Relaxed structures: AlAs0.1875P0.0625Sb0.75/GaP0.5Sb0.5 on InP(001)

Each layer is strained to the substrate's lattice, and an alloy is one quasirandom cell.

Bulk AlAs0.1875P0.0625Sb0.75, strained in its (001) plane (16 Al, 3 As, 1 P and 12 Sb atoms), relaxed in r2SCAN+rVV10:
32
Lattice="8.3226 0 0 0 8.3226 0 0 0 12.3104" pbc="T T T"
Al 0.01 4.28 0.703
Al 4.16 4.172 0.796
Al 0.142 8.214 0.846
Al 4.003 8.293 0.938
Sb 2.059 4.196 2.343
Sb 6.27 4.228 2.338
P 2.052 8.247 2.344
Sb 6.256 8.267 2.329
Al 2.061 1.915 3.69
Al 6.256 2.081 3.823
Al 2.077 6.364 3.881
Al 6.241 6.257 4.018
As 0.03 6.268 5.332
As 4.129 6.269 5.333
Sb 0.036 2.064 5.355
Sb 4.123 2.064 5.35
Al 0.024 4.279 6.801
Al 4.138 4.293 6.823
Al 0.003 8.215 6.83
Al 4.16 8.201 6.852
Sb 2.067 4.223 8.438
Sb 6.258 4.22 8.435
Sb 2.067 8.269 8.436
Sb 6.258 8.269 8.432
Al 2.079 2.083 9.952
Al 6.246 2.06 9.983
Al 1.978 6.247 10.098
Al 6.355 6.27 10.125
Sb 4.14 2.036 11.585
Sb 0.022 2.051 11.586
As 0.028 6.284 11.594
Sb 4.146 6.275 11.576

A superlattice of the two layers (24 Al, 5 As, 24 Ga, 16 P and 27 Sb atoms), relaxed in r2SCAN:
96
Lattice="8.3226 0 0 0 8.3226 0 0 0 35.4145" pbc="T T T"
Al 0.019 4.178 0.598
Al 4.151 4.007 0.693
Al 0.106 8.308 0.773
Al 4.036 0.1 0.875
Sb 6.268 4.192 2.244
Sb 2.059 4.169 2.262
P 2.05 8.296 2.258
Sb 6.258 8.307 2.304
Al 2.053 1.922 3.663
Al 6.262 2.101 3.817
Al 2.08 6.375 3.784
Al 6.235 6.243 3.932
Sb 4.118 2.071 5.332
As 0.029 6.264 5.269
As 4.126 6.268 5.277
Sb 0.041 2.068 5.351
Al 0.024 4.292 6.784
Al 4.134 4.303 6.804
Al 0.001 8.201 6.808
Al 4.158 8.196 6.827
Sb 2.064 4.23 8.433
Sb 6.256 4.224 8.431
Sb 2.066 8.264 8.432
Sb 6.256 8.261 8.43
Al 2.078 2.088 9.961
Al 6.243 2.06 9.995
Al 1.976 6.244 10.113
Al 6.353 6.266 10.143
Sb 4.135 2.044 11.617
Sb 0.024 2.06 11.615
As 0.03 6.277 11.625
Sb 4.14 6.266 11.605
Al 0.007 4.282 13.077
Al 4.163 4.177 13.169
Al 0.152 8.214 13.192
Al 3.988 8.287 13.28
Sb 2.059 4.208 14.737
Sb 6.268 4.246 14.738
P 2.052 8.24 14.723
Sb 6.251 8.254 14.654
Al 2.064 1.912 16.074
Al 6.246 2.048 16.165
Al 2.075 6.37 16.317
Al 6.244 6.304 16.422
Sb 0.011 2.033 17.712
Sb 4.141 2.044 17.726
As 0.009 6.306 17.775
As 4.151 6.309 17.772
Ga 8.231 4.232 19.149
Ga 4.266 4.262 19.183
Ga 4.163 8.255 19.322
Ga 8.315 8.272 19.303
P 6.267 4.182 20.536
P 2.057 8.305 20.622
P 6.256 8.301 20.595
Sb 2.069 4.187 20.653
Ga 6.254 2.07 21.888
Ga 6.341 6.241 21.867
Ga 2.072 1.921 22.038
Ga 1.945 6.414 22.049
P 4.21 2.011 23.278
P 8.277 2.041 23.269
P 8.254 6.291 23.317
Sb 4.196 6.263 23.41
Ga 8.302 4.152 24.521
Ga 8.182 0.025 24.662
Ga 4.165 3.938 24.682
Ga 4.332 0.175 24.822
Sb 2.048 0.058 26.198
P 6.306 0.079 26.167
Sb 2.023 4.087 26.183
Sb 6.285 4.116 26.19
Ga 6.251 6.431 27.513
Ga 6.4 1.923 27.692
Ga 2.09 6.23 27.689
Ga 1.891 2.074 27.871
Sb 4.207 2.042 29.197
P 8.245 2.018 29.216
Sb 4.233 6.29 29.2
Sb 8.266 6.269 29.184
Ga 8.143 3.989 30.566
Ga 8.308 0.136 30.706
Ga 4.39 4.155 30.723
Ga 4.166 0.017 30.854
Sb 2.052 4.123 31.984
P 6.292 0.038 32.079
P 2.027 0.062 32.062
P 6.321 4.109 32.132
Ga 6.404 6.282 33.344
Ga 1.914 6.378 33.344
Ga 2.07 1.97 33.519
Ga 6.271 2.018 33.493
Sb 4.147 6.271 34.735
P 0.019 2.031 34.841
P 4.152 2 34.815
P 0.016 6.294 34.784
